Relaxed point defects in Ca7TiN6 (Ibam)

Each is one defect in a periodic cell, named by the atoms that it adds and removes. Nearby atoms may have rearranged, and its site needn't be the most stable one. Unless it was free, the lattice is the bulk crystal's, which may come from another functional.

N in place of one Ca atom (Ca41N37Ti6, charge -2, atomic moments summing to 0.6 μB), loosely relaxed in r2SCAN:
84
Lattice="0 11.4442 0 0 0 -12.7224 -9.4393 5.7221 -6.3612" pbc="T T T"
Ca -8.665 8.924 -17.479
Ca -7.057 14.582 -17.418
N -7.662 6.826 -16.819
N -8.256 12.67 -16.71
Ti -6.36 5.714 -15.899
Ca -6.326 11.423 -15.857
N -5.144 6.974 -15.024
N -8.249 10.206 -14.931
N -4.363 12.575 -14.906
N -7.442 15.922 -14.88
Ca -7.105 8.254 -14.272
Ca -3.926 8.903 -14.33
Ca -8.688 13.941 -14.297
Ca -5.537 14.558 -14.242
N -0.726 2.198 -12.729
N -3.912 3.938 -12.69
Ca -1.78 5.097 -12.735
Ca -8.036 5.16 -12.666
Ca -4.595 6.252 -12.737
N -8.753 7.462 -12.677
N -2.509 7.453 -12.675
N -5.617 9.583 -12.717
Ca -7.732 10.931 -12.683
Ca -4.858 11.865 -12.698
N -7.013 13.209 -12.693
Ca -2.364 2.503 -11.087
Ca -7.101 8.253 -11.095
Ca -0.785 8.328 -11.146
Ca -3.9 8.904 -11.135
Ca -8.689 13.947 -11.101
Ca -5.484 14.555 -11.067
N -4.337 12.528 -10.509
N -1.202 4.521 -10.438
N -5.14 6.98 -10.414
N -8.244 10.218 -10.432
N -7.495 15.918 -10.428
N -1.903 10.068 -10.12
Ca -3.141 5.725 -9.642
Ti -6.257 5.657 -9.535
Ti -0.022 5.707 -9.478
Ca -6.318 11.439 -9.475
Ti -3.142 11.399 -9.472
Ca -0.049 11.362 -9.261
N -4.972 4.384 -8.832
N -7.673 7.058 -8.788
N -8.309 12.687 -8.664
N -1.971 1.235 -8.608
N -1.219 6.836 -8.482
N -4.365 10.284 -8.475
Ca -0.798 3.175 -7.963
Ca -7.092 14.621 -7.988
Ca -3.902 2.559 -7.915
Ca -5.563 8.347 -7.895
Ca -2.372 8.876 -7.945
Ca -8.726 9.024 -7.888
N -7.036 6.329 -7.779
Ca -5.063 5.343 -6.505
Ca -2.003 6.09 -6.382
N -0.709 9.73 -6.355
N -7.046 9.795 -6.353
N -5.617 13.306 -6.353
N -2.435 3.768 -6.334
N -3.989 7.475 -6.349
Ca -4.976 10.996 -6.299
Ca -1.474 12.015 -6.34
Ca -7.785 12.114 -6.33
N -8.653 15.05 -6.314
Ca -8.847 5.964 -6.143
Ca -3.939 2.647 -4.795
Ca -5.604 8.238 -4.753
Ca -2.377 8.884 -4.761
Ca -0.808 3.175 -4.712
N -1.209 6.836 -4.284
N -5.156 4.586 -4.175
N -2.014 1.223 -4.093
N -4.413 10.221 -4.129
Ca -3.211 5.743 -3.263
Ca -0.095 11.383 -3.316
Ti -0.056 5.729 -3.222
Ti -3.186 11.405 -3.209
N -1.93 10.085 -2.555
N -1.291 4.531 -2.329
Ca -2.387 2.499 -1.609
Ca -0.808 8.369 -1.469

N in place of one Ca atom (Ca41N37Ti6, charge -4, atomic moments summing to 0.7 μB), loosely relaxed in r2SCAN:
84
Lattice="0 11.4442 0 0 0 -12.7224 -9.4393 5.7221 -6.3612" pbc="T T T"
N -8.137 12.613 -16.799
N -8.533 8.01 -16.191
Ti -6.136 5.612 -16.035
Ca -9.385 5.788 -15.98
Ca -6.342 11.491 -15.597
N -7.543 15.913 -15.198
N -5.323 7.02 -14.983
N -4.246 12.46 -14.778
Ca -4.095 8.969 -14.459
Ca -8.587 13.893 -14.395
Ca -5.47 14.574 -14.434
N -8.792 10.859 -14.289
Ca -7.244 8.287 -14.189
N -0.779 1.589 -13.108
N -3.967 4.159 -12.994
Ca -1.528 10.87 -13.006
Ca -7.951 5.083 -12.801
N -2.544 7.6 -12.822
Ca -4.663 6.38 -12.738
N -5.606 9.709 -12.737
N -6.881 13.377 -12.745
Ca -1.918 5.239 -12.501
N -8.712 7.377 -12.536
Ca -4.777 12.013 -12.538
Ca -7.56 11.089 -12.425
Ca -5.336 3.279 -11.209
Ca -0.828 8.374 -11.162
Ca -3.941 8.936 -11.111
Ca -8.631 13.998 -11.081
Ca -1.276 2.383 -11.009
Ca -7.118 8.23 -10.966
N -2.033 10.477 -10.753
N -5.086 6.931 -10.476
N -7.411 15.912 -10.508
N -8.266 10.176 -10.366
N -1.412 4.58 -10.259
N -4.481 12.754 -10.264
Ti -6.316 5.739 -9.554
Ti -3.17 11.513 -9.576
Ti -0.116 5.828 -9.538
Ti -9.437 11.417 -9.478
Ca -3.222 5.904 -9.248
Ca -6.298 11.379 -9.189
N -1.248 7.266 -8.995
N -7.559 6.984 -8.794
N -4.246 10.171 -8.691
N -8.262 12.706 -8.683
N -1.947 12.552 -8.544
N -5.206 4.704 -8.404
Ca -3.912 2.672 -8.079
Ca -0.747 3.183 -8.097
Ca -2.277 9 -7.954
Ca -7.054 14.601 -8.022
Ca -5.42 8.225 -7.931
Ca -8.684 8.897 -7.854
Ca -8.146 6.084 -6.651
N -3.532 7.451 -6.685
N -6.819 9.825 -6.75
N -2.434 3.882 -6.475
Ca -1.51 6.108 -6.506
N -5.609 13.265 -6.5
N -8.84 15.226 -6.473
Ca -4.839 10.96 -6.361
Ca -1.352 11.917 -6.384
N -0.629 9.615 -6.275
Ca -7.731 11.953 -6.334
Ca -4.597 5.426 -6.138
Ca -3.88 2.571 -4.962
N -6.594 6.17 -5.044
Ca -0.775 3.173 -4.871
Ca -2.533 8.68 -4.838
Ca -7.103 14.701 -4.839
Ca -6.489 8.511 -4.74
N -1.221 6.782 -4.154
N -2.071 12.664 -4.215
N -4.584 10.248 -4.076
N -4.77 4.313 -3.742
Ca -0.045 11.459 -3.424
Ti -3.208 11.392 -3.269
Ca -3.104 5.698 -2.805
N -1.979 10.093 -2.54
N -1.113 4.65 -1.956
Ca -0.829 8.211 -1.666
Ca -2.424 2.602 -1.64

N in place of one Ti atom (Ca42N37Ti5, charge +1), loosely relaxed in r2SCAN:
84
Lattice="0 11.4442 0 0 0 -12.7224 -9.4393 5.7221 -6.3612" pbc="T T T"
Ca -8.606 8.831 -17.378
N -8.26 12.624 -16.822
N -7.354 6.491 -16.71
N -6.79 5.318 -16.322
Ca -6.272 11.417 -15.967
Ti -9.413 11.377 -15.902
N -7.437 4.518 -15.402
N -8.192 10.085 -15.066
N -4.351 12.775 -15.058
N -4.837 7.207 -15.006
Ca -8.646 13.993 -14.461
Ca -5.496 14.733 -14.375
Ca -6.962 8.123 -14.346
Ca -3.9 9.07 -14.254
Ca -2.343 2.53 -14.246
N -6.989 13.374 -12.862
N -3.837 3.948 -12.759
Ca -4.462 6.34 -12.812
N -8.709 7.429 -12.783
Ca -7.664 10.945 -12.832
Ca -4.906 12.067 -12.756
Ca -7.987 5.168 -12.708
Ca -1.727 5.211 -12.732
Ca -1.372 10.898 -12.663
N -0.634 1.756 -12.598
N -2.382 7.537 -12.619
N -5.598 9.755 -12.642
Ca -7.109 8.298 -11.166
Ca -8.642 13.973 -11.2
Ca -2.335 2.53 -11.052
Ca -0.782 8.257 -11.104
Ca -3.965 8.929 -11.078
Ca -5.461 14.689 -11.125
N -8.316 10.307 -10.617
N -1.159 4.503 -10.516
N -5.138 6.922 -10.543
N -4.363 12.653 -10.484
N -7.506 15.947 -10.462
N -1.956 10.23 -10.387
Ti -6.295 5.743 -9.559
Ca -3.133 5.732 -9.632
Ca -6.317 11.408 -9.635
Ca -9.432 5.732 -9.529
Ti -3.191 11.452 -9.512
Ca -0.114 11.439 -9.445
N -5.078 4.523 -8.651
N -1.992 1.26 -8.604
N -7.476 6.933 -8.577
N -4.374 10.237 -8.575
N -8.233 12.589 -8.596
N -1.147 6.834 -8.54
Ca -2.366 8.854 -7.968
Ca -7.114 14.607 -8.044
Ca -3.973 2.533 -7.908
Ca -0.781 3.183 -7.864
Ca -8.668 8.881 -7.874
Ca -5.531 8.274 -7.839
N -0.636 9.661 -6.49
Ca -4.584 5.221 -6.428
Ca -8.005 6.175 -6.373
Ca -7.718 11.909 -6.366
Ca -1.398 11.948 -6.366
N -8.732 15.345 -6.412
Ca -1.754 6.221 -6.298
N -3.825 7.485 -6.318
N -7.038 9.584 -6.258
Ca -4.935 10.874 -6.305
N -5.6 13.243 -6.28
N -2.549 3.927 -6.21
Ca -7.135 14.532 -4.861
Ca -2.349 8.94 -4.758
Ca -3.956 2.503 -4.702
Ca -0.838 3.199 -4.676
Ca -5.358 8.017 -4.506
N -1.944 1.191 -4.162
N -5.632 4.872 -4.147
N -1.202 6.989 -4.072
N -4.29 10.266 -4.116
Ti -0.023 5.727 -3.2
Ca -3.23 5.812 -3.189
Ti -3.131 11.484 -3.184
N -1.2 4.47 -2.275
N -1.921 10.337 -2.2
Ca -0.825 8.256 -1.618

N in place of one Ti atom (Ca42N37Ti5, charge +3, atomic moments summing to 1.4 μB), loosely relaxed in r2SCAN:
84
Lattice="0 11.4442 0 0 0 -12.7224 -9.4393 5.7221 -6.3612" pbc="T T T"
Ca -8.649 8.928 -17.369
N -8.262 12.751 -16.752
N -7.102 6.588 -16.717
N -6.284 5.688 -15.906
Ti -9.434 11.445 -15.9
Ca -6.292 11.446 -15.908
N -7.147 4.782 -15.142
N -5.469 6.617 -15.119
N -8.256 10.133 -15.062
N -4.326 12.75 -15.052
Ca -3.939 8.924 -14.444
Ca -8.645 13.98 -14.443
Ca -7.13 8.237 -14.272
Ca -5.448 14.655 -14.275
Ca -2.318 2.485 -14.216
N -2.555 7.502 -12.903
N -6.981 13.293 -12.854
Ca -1.766 5.215 -12.788
N -5.607 9.591 -12.849
Ca -7.692 10.948 -12.809
Ca -4.9 11.941 -12.804
N -3.838 3.951 -12.712
Ca -7.982 5.217 -12.694
Ca -4.606 6.232 -12.688
N -8.747 7.501 -12.711
Ca -1.381 10.943 -12.656
N -0.595 1.787 -12.548
Ca -0.829 8.205 -11.235
Ca -3.958 8.913 -11.23
Ca -8.628 13.974 -11.231
Ca -7.118 8.292 -11.099
Ca -5.471 14.601 -11.109
Ca -2.336 2.57 -11.034
N -1.171 4.623 -10.577
N -8.263 10.332 -10.576
N -4.333 12.562 -10.575
N -5.094 6.95 -10.465
N -7.483 15.943 -10.478
N -1.932 10.147 -10.394
Ca -0.044 11.446 -9.557
Ti -6.293 5.725 -9.541
Ca -3.144 5.722 -9.526
Ca -6.294 11.443 -9.54
Ti -3.145 11.446 -9.548
N -1.932 1.302 -8.705
N -5.108 4.505 -8.598
N -7.492 6.954 -8.621
N -1.161 6.821 -8.489
N -4.325 10.33 -8.511
N -8.259 12.565 -8.515
Ca -5.47 8.295 -7.984
Ca -2.328 8.876 -8.046
Ca -7.12 14.602 -7.983
Ca -3.964 2.532 -7.854
Ca -0.833 3.245 -7.86
Ca -8.625 8.923 -7.859
N -0.593 9.673 -6.536
Ca -4.611 5.22 -6.383
Ca -7.987 6.236 -6.402
N -3.841 7.505 -6.375
Ca -1.381 11.961 -6.442
N -8.75 15.396 -6.375
Ca -1.773 6.235 -6.278
Ca -4.891 10.948 -6.276
Ca -7.69 11.949 -6.284
N -2.556 3.947 -6.19
N -6.981 9.6 -6.233
N -5.608 13.291 -6.23
Ca -2.314 8.969 -4.866
Ca -5.457 8.243 -4.811
Ca -7.138 14.657 -4.81
Ca -0.819 3.155 -4.676
Ca -3.946 2.538 -4.641
N -1.983 12.551 -4.227
N -1.221 7.025 -4.022
N -4.324 10.139 -4.024
N -5.425 4.758 -3.922
Ca -0.005 0.009 -3.198
Ca -3.107 5.719 -3.154
Ti -0.007 5.727 -3.182
Ti -3.148 11.451 -3.179
N -1.213 4.425 -2.331
N -1.975 10.348 -2.141
Ca -0.817 8.294 -1.689

N in place of one Ti atom (Ca42N37Ti5, charge -1), loosely relaxed in r2SCAN:
84
Lattice="0 11.4442 0 0 0 -12.7224 -9.4393 5.7221 -6.3612" pbc="T T T"
Ca -8.641 8.845 -17.393
N -8.219 12.675 -16.829
N -7.409 5.433 -16.47
N -7.699 6.733 -16.49
Ca -6.237 11.426 -16.047
Ti -9.398 11.422 -15.921
N -7.596 4.659 -15.372
N -8.175 10.152 -15.071
N -4.897 7.3 -15.048
N -4.321 12.581 -14.954
Ca -5.397 3.44 -14.642
Ca -7.033 8.084 -14.381
Ca -8.605 13.992 -14.427
Ca -3.921 9.088 -14.164
N -3.851 4.006 -12.807
Ca -4.484 6.371 -12.8
N -8.725 7.433 -12.761
Ca -7.688 10.904 -12.813
Ca -4.962 12.093 -12.757
N -7.051 13.329 -12.777
N -0.679 1.76 -12.705
Ca -8.01 5.182 -12.677
Ca -1.739 5.248 -12.693
Ca -1.414 10.913 -12.699
N -2.386 7.571 -12.595
N -5.601 9.762 -12.539
Ca -2.385 2.564 -11.211
Ca -5.512 14.71 -11.23
Ca -7.1 8.275 -11.135
Ca -0.718 8.333 -11.108
Ca -8.655 13.974 -11.134
Ca -3.963 8.908 -11.009
N -8.301 10.246 -10.57
N -1.177 4.48 -10.474
N -5.125 6.891 -10.515
N -4.356 12.735 -10.48
N -1.967 10.284 -10.409
N -7.508 15.957 -10.439
Ca -6.334 11.418 -9.705
Ti -6.288 5.729 -9.512
Ca -3.137 5.714 -9.525
Ti -3.253 11.447 -9.527
Ca -9.394 5.721 -9.366
Ca -0.282 11.408 -9.176
N -4.444 10.143 -8.715
N -8.217 12.638 -8.672
N -5.095 4.567 -8.557
N -1.133 6.912 -8.591
N -7.453 6.91 -8.502
N -2.134 12.558 -8.419
Ca -3.982 2.558 -8.008
Ca -0.776 3.107 -7.986
Ca -2.376 8.874 -7.958
Ca -7.086 14.606 -8.014
Ca -8.668 8.873 -7.872
Ca -5.53 8.199 -7.832
N -2.361 3.899 -6.484
N -0.654 9.696 -6.511
Ca -4.943 10.878 -6.463
Ca -1.712 6.207 -6.364
Ca -7.709 11.977 -6.389
N -5.627 13.189 -6.448
N -8.748 15.355 -6.448
N -3.822 7.47 -6.302
Ca -4.443 5.09 -6.25
Ca -8.013 6.16 -6.248
N -7.019 9.583 -6.222
Ca -1.414 11.961 -6.205
Ca -0.826 3.241 -4.761
Ca -2.341 8.887 -4.754
Ca -3.896 13.763 -4.846
Ca -6.966 14.719 -4.792
Ca -5.367 8.141 -4.538
N -4.194 10.371 -4.304
N -1.177 6.922 -4.156
N -1.82 1.268 -3.957
N -4.752 4.172 -4.04
Ti -0.007 5.721 -3.204
Ca -3.276 5.765 -3.161
Ti -3.069 11.447 -3.168
N -1.915 10.201 -2.252
N -1.128 4.568 -2.155
Ca -2.375 2.595 -1.698
Ca -0.825 8.214 -1.613

N in place of one Ti atom (Ca42N37Ti5, charge -3), loosely relaxed in r2SCAN:
84
Lattice="0 11.4442 0 0 0 -12.7224 -9.4393 5.7221 -6.3612" pbc="T T T"
Ca -8.572 8.948 -17.383
Ca -6.996 14.875 -17.423
N -8.201 12.709 -16.795
N -7.477 5.576 -16.56
N -7.724 6.991 -16.535
Ti -9.399 11.463 -15.896
Ca -6.24 11.451 -15.948
N -7.599 4.748 -15.339
N -4.812 7.279 -15.016
N -8.185 10.209 -15.022
N -4.275 12.501 -14.873
Ca -5.407 3.469 -14.613
Ca -7.048 7.964 -14.442
Ca -8.605 14.063 -14.425
Ca -3.958 9.127 -14.169
N -0.751 1.748 -12.812
N -3.831 3.994 -12.787
Ca -4.46 6.359 -12.792
Ca -7.676 10.89 -12.777
Ca -1.451 10.916 -12.823
N -7.049 13.313 -12.772
Ca -8.047 5.182 -12.738
Ca -1.72 5.227 -12.664
N -8.733 7.447 -12.703
Ca -4.948 12.099 -12.676
N -2.365 7.538 -12.553
N -5.584 9.775 -12.503
Ca -2.342 2.534 -11.215
Ca -5.513 14.724 -11.218
Ca -7.072 8.265 -11.147
Ca -0.726 8.378 -11.09
Ca -8.672 13.984 -11.128
Ca -3.948 8.896 -10.996
N -2.05 10.356 -10.58
N -5.115 6.883 -10.506
N -8.28 10.202 -10.516
N -7.488 15.973 -10.473
N -1.168 4.489 -10.443
N -4.389 12.775 -10.392
Ti -9.434 11.428 -9.555
Ca -6.335 11.41 -9.594
Ti -6.284 5.721 -9.51
Ca -3.131 5.716 -9.511
Ti -3.249 11.436 -9.532
Ca -0.216 11.47 -9.515
Ca -9.39 5.704 -9.432
N -4.402 10.104 -8.691
N -8.23 12.668 -8.681
N -5.083 4.554 -8.57
N -1.148 6.977 -8.609
N -7.453 6.873 -8.482
N -2.093 12.501 -8.438
Ca -3.955 2.539 -8.061
Ca -0.725 3.059 -8.037
Ca -7.086 14.625 -7.998
Ca -8.689 8.852 -7.907
Ca -2.366 8.892 -7.876
Ca -5.544 8.181 -7.811
N -2.331 3.899 -6.549
N -5.611 13.191 -6.504
N -8.785 15.33 -6.468
Ca -1.702 6.208 -6.391
Ca -4.972 10.848 -6.43
Ca -7.708 12.054 -6.372
N -3.836 7.419 -6.288
N -0.7 9.622 -6.329
N -7.056 9.671 -6.35
Ca -1.397 11.911 -6.252
Ca -4.437 5.042 -6.24
Ca -8.078 6.175 -6.175
Ca -3.897 13.715 -4.899
Ca -0.812 3.209 -4.815
Ca -2.388 8.835 -4.667
Ca -5.422 7.974 -4.466
N -4.267 10.351 -4.256
N -1.171 6.854 -4.181
N -1.849 1.25 -4.002
N -4.651 4.095 -3.992
Ti -3.073 11.42 -3.185
Ca -3.223 5.717 -3.139
N -1.904 10.126 -2.347
N -1.128 4.592 -2.128
Ca -2.408 2.607 -1.73
Ca -0.831 8.178 -1.59

N in place of one Ti atom (Ca42N37Ti5, charge +2, atomic moments summing to 0.7 μB), loosely relaxed in r2SCAN:
84
Lattice="0 11.4442 0 0 0 -12.7224 -9.4393 5.7221 -6.3612" pbc="T T T"
Ca -8.624 8.842 -17.351
N -8.268 12.657 -16.812
N -7.363 6.571 -16.631
N -6.783 5.393 -16.267
Ca -6.279 11.41 -15.964
Ti -9.425 11.397 -15.908
N -7.417 4.568 -15.372
N -8.227 10.096 -15.064
N -4.349 12.781 -15.09
N -4.881 7.116 -15.017
Ca -8.646 13.986 -14.471
Ca -5.497 14.707 -14.361
Ca -7.021 8.164 -14.344
Ca -3.897 9.017 -14.331
Ca -2.338 2.515 -14.249
N -6.983 13.36 -12.868
N -3.846 3.948 -12.755
Ca -1.732 5.204 -12.761
N -8.709 7.451 -12.776
Ca -7.673 10.951 -12.843
Ca -4.893 12.029 -12.8
Ca -8.006 5.176 -12.704
Ca -4.492 6.282 -12.733
N -2.435 7.531 -12.729
N -5.602 9.702 -12.735
N -0.623 1.776 -12.588
Ca -1.367 10.923 -12.641
Ca -0.807 8.237 -11.153
Ca -7.11 8.295 -11.158
Ca -8.631 13.97 -11.216
Ca -3.978 8.939 -11.125
Ca -5.469 14.651 -11.127
Ca -2.331 2.542 -11.043
N -8.291 10.327 -10.627
N -1.176 4.542 -10.535
N -5.12 6.93 -10.505
N -4.351 12.616 -10.535
N -7.503 15.94 -10.465
N -1.961 10.197 -10.38
Ca -3.135 5.729 -9.569
Ca -6.308 11.428 -9.615
Ti -6.296 5.73 -9.549
Ti -3.188 11.448 -9.522
Ca -9.435 17.162 -9.504
Ca -0.129 11.445 -9.436
N -2.008 1.274 -8.611
N -5.09 4.512 -8.628
N -7.479 6.922 -8.575
N -4.381 10.26 -8.577
N -8.235 12.567 -8.557
N -1.151 6.829 -8.528
Ca -2.361 8.86 -8.009
Ca -7.117 14.602 -8.015
Ca -3.987 2.528 -7.893
Ca -0.81 3.197 -7.862
Ca -5.514 8.271 -7.898
Ca -8.648 8.871 -7.846
N -0.631 9.653 -6.514
Ca -4.581 5.237 -6.414
Ca -7.992 6.189 -6.356
Ca -1.379 11.945 -6.38
N -8.731 15.36 -6.388
Ca -1.746 6.232 -6.294
N -3.824 7.504 -6.343
Ca -4.909 10.87 -6.3
Ca -7.688 11.898 -6.334
N -5.595 13.24 -6.252
N -2.553 3.942 -6.179
N -6.997 9.548 -6.216
Ca -2.331 8.939 -4.807
Ca -7.127 14.561 -4.833
Ca -3.931 2.478 -4.695
Ca -0.818 3.183 -4.669
Ca -5.381 8.082 -4.605
N -1.941 12.595 -4.178
N -5.638 4.964 -4.132
N -4.289 10.209 -4.085
N -1.195 7.002 -4.044
Ti -0.001 5.72 -3.197
Ca -3.136 5.771 -3.212
Ti -3.135 11.47 -3.187
N -1.194 4.446 -2.31
N -1.958 10.357 -2.144
Ca -0.808 8.278 -1.644

N in place of one Ti atom (Ca42N37Ti5, charge -2, atomic moments summing to 0.6 μB), relaxed in r2SCAN:
84
Lattice="0 11.4442 0 0 0 -12.7224 -9.4393 5.7221 -6.3612" pbc="T T T"
Ca -8.615 8.882 -17.4
N -8.206 12.691 -16.806
N -7.424 5.52 -16.507
N -7.715 6.881 -16.516
Ca -6.236 11.443 -15.973
Ti -9.395 11.443 -15.904
N -7.619 4.704 -15.362
N -4.843 7.296 -15.031
N -8.179 10.182 -15.038
N -4.285 12.534 -14.895
Ca -5.403 3.444 -14.626
Ca -7.039 8.029 -14.417
Ca -8.608 14.038 -14.433
Ca -3.933 9.11 -14.159
N -3.843 4 -12.797
Ca -4.467 6.366 -12.798
Ca -7.683 10.895 -12.785
Ca -1.432 10.918 -12.774
N -7.051 13.321 -12.786
N -0.713 1.76 -12.75
Ca -8.031 5.182 -12.72
Ca -1.728 5.236 -12.68
N -8.721 7.442 -12.733
Ca -4.956 12.09 -12.704
N -2.373 7.553 -12.572
N -5.593 9.767 -12.519
Ca -2.375 2.558 -11.217
Ca -5.521 14.715 -11.229
Ca -7.082 8.27 -11.139
Ca -0.727 8.355 -11.097
Ca -8.669 13.982 -11.142
Ca -3.955 8.902 -11
N -1.17 4.483 -10.455
N -5.116 6.885 -10.512
N -8.286 10.219 -10.529
N -2.02 10.328 -10.513
N -7.493 15.966 -10.467
N -4.382 12.761 -10.422
Ca -6.339 11.417 -9.627
Ti -6.285 5.723 -9.514
Ca -3.134 5.716 -9.52
Ti -3.254 11.442 -9.529
Ca -9.389 5.71 -9.423
Ca -0.25 11.457 -9.411
N -4.418 10.122 -8.696
N -8.232 12.652 -8.662
N -5.09 4.562 -8.561
N -1.144 6.953 -8.606
N -7.456 6.888 -8.497
N -2.104 12.526 -8.438
Ca -3.97 2.544 -8.047
Ca -0.747 3.081 -8.012
Ca -7.087 14.615 -8.001
Ca -8.679 8.863 -7.9
Ca -2.374 8.885 -7.901
Ca -5.536 8.186 -7.819
N -2.342 3.899 -6.521
N -5.621 13.189 -6.485
Ca -1.707 6.211 -6.379
N -0.681 9.647 -6.393
Ca -4.961 10.86 -6.438
Ca -7.706 12.012 -6.371
N -8.766 15.35 -6.444
N -3.836 7.44 -6.282
N -7.04 9.621 -6.292
Ca -4.439 5.059 -6.246
Ca -8.042 6.172 -6.216
Ca -1.4 11.931 -6.24
Ca -3.891 13.734 -4.887
Ca -0.817 3.226 -4.788
Ca -2.366 8.86 -4.689
Ca -6.982 14.797 -4.737
Ca -5.397 8.071 -4.493
N -4.239 10.363 -4.271
N -1.17 6.881 -4.174
N -1.836 1.26 -3.987
N -4.701 4.118 -4.014
Ca -3.253 5.736 -3.155
Ti -0.003 5.712 -3.194
Ti -3.068 11.434 -3.177
N -1.9 10.156 -2.316
N -1.134 4.577 -2.144
Ca -2.391 2.601 -1.715
Ca -0.826 8.193 -1.597

Ca in place of one N atom (Ca43N35Ti6, charge +1), loosely relaxed in r2SCAN:
84
Lattice="0 11.4442 0 0 0 -12.7224 -9.4393 5.7221 -6.3612" pbc="T T T"
Ca -8.606 8.901 -17.536
Ca -7.128 14.586 -17.432
N -7.47 6.878 -16.871
N -8.051 12.518 -16.547
Ti -6.305 5.678 -15.886
N -4.518 12.517 -15.133
N -5.114 6.893 -14.942
N -7.511 15.953 -14.924
Ca -6.626 11.618 -14.642
Ca -7.055 8.213 -14.355
Ca -5.469 14.627 -14.377
Ca -8.716 14.014 -14.255
Ca -4.017 8.904 -14.212
N -0.699 1.766 -12.756
N -8.78 7.597 -12.751
Ca -1.406 10.902 -12.806
N -3.839 3.83 -12.692
Ca -8.132 5.26 -12.699
Ca -4.564 6.149 -12.734
N -2.505 7.5 -12.659
N -5.734 9.774 -12.675
N -6.949 13.067 -12.724
Ca -1.796 5.199 -12.586
Ca -4.775 11.987 -12.556
Ca -7.886 10.851 -12.333
Ca -2.35 2.49 -11.153
Ca -7.113 8.174 -11.091
Ca -0.889 8.317 -11.075
Ca -4.006 8.861 -11.063
Ca -8.67 13.958 -11.094
Ca -5.543 14.63 -11.108
N -1.977 10.375 -10.635
N -5.164 6.853 -10.53
N -7.525 15.962 -10.491
N -1.133 4.345 -10.266
N -4.362 12.739 -10.35
N -8.265 10.062 -10.23
Ca -3.234 5.704 -9.565
Ca -6.336 11.408 -9.641
Ti -3.194 11.401 -9.584
Ti -6.322 5.681 -9.532
Ti -0.132 5.805 -9.489
Ca -0.048 11.44 -9.46
Ca -9.406 17.141 -9.413
N -1.362 7.104 -8.905
N -4.412 10.038 -8.931
N -8.25 12.719 -8.745
N -5.129 4.501 -8.599
N -7.463 6.855 -8.51
N -2.129 12.384 -8.337
Ca -4.008 2.529 -7.992
Ca -5.519 8.169 -7.975
Ca -8.627 8.884 -7.996
Ca -7.115 14.62 -7.972
Ca -0.928 3.013 -7.892
Ca -2.419 8.939 -7.913
Ca -4.836 11.003 -6.9
Ca -1.782 6.153 -6.465
Ca -7.875 12.017 -6.52
N -2.551 3.83 -6.357
N -3.864 7.489 -6.366
N -8.803 15.249 -6.372
Ca -4.592 5.179 -6.335
Ca -8.091 6.144 -6.316
N -0.66 9.549 -6.343
N -6.905 9.8 -6.344
N -5.754 13.191 -6.347
Ca -1.602 11.785 -6.104
N -3.637 10.877 -4.962
Ca -3.931 2.492 -4.807
Ca -0.789 3.176 -4.78
Ca -5.534 8.244 -4.753
Ca -2.352 8.837 -4.789
Ca -5.932 11.458 -4.48
N -1.153 6.731 -4.267
N -5.109 4.437 -4.055
N -1.767 1.399 -3.729
Ti -3.056 11.5 -3.264
Ca -3.147 5.704 -3.196
Ti -0.014 5.691 -3.132
N -2.065 10.078 -2.371
N -1.176 4.668 -2.019
Ca -2.298 2.584 -1.636
Ca -0.874 8.188 -1.586

Ca in place of one N atom (Ca43N35Ti6, charge +3), relaxed in r2SCAN:
84
Lattice="0 11.4442 0 0 0 -12.7224 -9.4393 5.7221 -6.3612" pbc="T T T"
Ca -8.591 8.975 -17.45
Ca -6.957 14.538 -17.385
N -7.449 6.905 -16.865
N -8.2 12.652 -16.759
Ca -9.367 5.718 -15.911
Ti -6.232 5.703 -15.915
Ti -9.352 11.411 -15.805
Ca -6.224 11.413 -15.848
N -5.009 6.932 -15.034
N -8.184 10.147 -14.987
N -7.406 4.542 -14.93
N -4.159 12.542 -14.717
Ca -7.056 8.18 -14.326
Ca -3.983 8.955 -14.348
Ca -8.615 14.017 -14.292
Ca -5.441 14.627 -14.297
N -0.739 2.038 -12.727
N -3.797 3.99 -12.72
Ca -8.024 5.226 -12.721
Ca -1.675 5.231 -12.722
Ca -4.463 6.275 -12.731
N -8.748 7.521 -12.719
N -2.291 7.595 -12.714
N -5.628 9.548 -12.723
Ca -0.974 9.584 -12.731
Ca -7.775 10.818 -12.722
Ca -5.167 11.884 -12.698
Ca -2.328 11.868 -12.736
N -7.051 13.195 -12.735
Ca -8.611 14.01 -11.16
Ca -7.05 8.185 -11.124
Ca -3.974 8.945 -11.106
Ca -5.437 14.642 -11.136
Ca -2.346 2.765 -11.019
Ca -0.978 7.894 -10.693
N -1.855 10.305 -10.745
N -4.186 12.567 -10.677
N -7.412 4.537 -10.512
N -1.135 4.664 -10.478
N -8.177 10.147 -10.45
N -5.017 6.928 -10.429
Ca -9.368 5.724 -9.551
Ti -9.35 11.412 -9.641
Ti -3.052 11.435 -9.624
Ti -6.236 5.706 -9.536
Ca -6.223 11.412 -9.549
Ca -3.136 5.703 -9.438
N -1.905 1.203 -8.674
N -5.034 4.427 -8.673
N -4.243 10.235 -8.667
N -8.213 12.655 -8.675
N -7.451 6.908 -8.588
N -1.146 6.932 -8.535
Ca -6.962 14.543 -8.066
Ca -5.478 8.256 -7.974
Ca -8.6 8.971 -8.001
Ca -3.862 2.515 -7.931
Ca -0.732 3.118 -7.938
Ca -2.369 8.874 -7.858
N -2.437 3.86 -6.361
Ca -4.626 5.162 -6.369
Ca -1.766 6.17 -6.365
Ca -8.135 6.45 -6.363
N -3.838 7.481 -6.357
N -6.957 9.667 -6.373
N -0.695 9.683 -6.36
Ca -4.882 10.916 -6.353
Ca -1.402 11.95 -6.366
Ca -7.705 11.979 -6.359
N -5.583 13.236 -6.373
Ca -2.361 8.881 -4.851
Ca -3.859 2.516 -4.817
Ca -0.729 3.118 -4.787
Ca -5.474 8.256 -4.743
N -1.14 6.927 -4.2
N -1.916 1.211 -4.052
N -5.036 4.419 -4.056
N -4.255 10.244 -4.049
Ca -3.134 5.695 -3.313
Ti -3.049 11.435 -3.096
N -1.142 4.671 -2.251
Ca -0.995 7.877 -2.033
N -1.841 10.281 -2.014
Ca -2.354 2.775 -1.707
